Computed properties of CrSnN2S (I-4m2)

This crystal was modelled from TiSnN2S (I-4m2; itself a randomly generated crystal) by replacing Ti by Cr.

Structure relaxed by PBEsol in the program VASP. Relaxed separately: the machine-learned potential PET-OMat-S.

Computing times, on virtual CPUs of a shared server
Method | k-points | One run
PBEsol (VASP) | 10×10×10 | 6.1 min on 2 CPUs
PET-OMat-S | n/a | under 1 s on 1 CPU
One run is the wall time to compute the 5-atom cell from scratch, at fixed geometry with those k-points, plus any analysis of its bands, orbitals and charges, which differs between methods.

A machine-learned potential finds that this structure, once disturbed, distorts and gains at least 71 meV per atom. The formation energy's elemental references include the S8 molecule. The density of states is a broadened average over interpolated bands, and can be 20% or more from the value at the Fermi level itself. The spins were started parallel, and another order may lie lower.

Method | Formation energy (eV/atom) | Spin moment per atom (μB) | Volume per atom (Å³) | Density of states at E_F (states/eV per atom)
PBEsol | 0.060 | 0.38 | 14.22 | 0.47
PET-OMat-S | 0.140 | n/a | 14.72 | n/a

It has no band gap in PBEsol, and the states at the Fermi level are mainly Cr d.

At 0 K, PET-OMat-S finds it unstable, with imaginary vibration at the zone centre (down to 163i cm⁻¹). In PBEsol it is unstable against its elements.

The crystal is tetragonal (I-4m2). Its primitive cell in extended XYZ format, in Å:
5
Lattice="-3.4634 0 0 0 3.4634 0 1.7317 -1.7317 -5.9284" pbc="T T T"
N -1.732 1.732 -1.851
N 0 0 -4.077
S 0 0 0
Cr -1.732 1.732 0
Sn 0 1.732 -2.964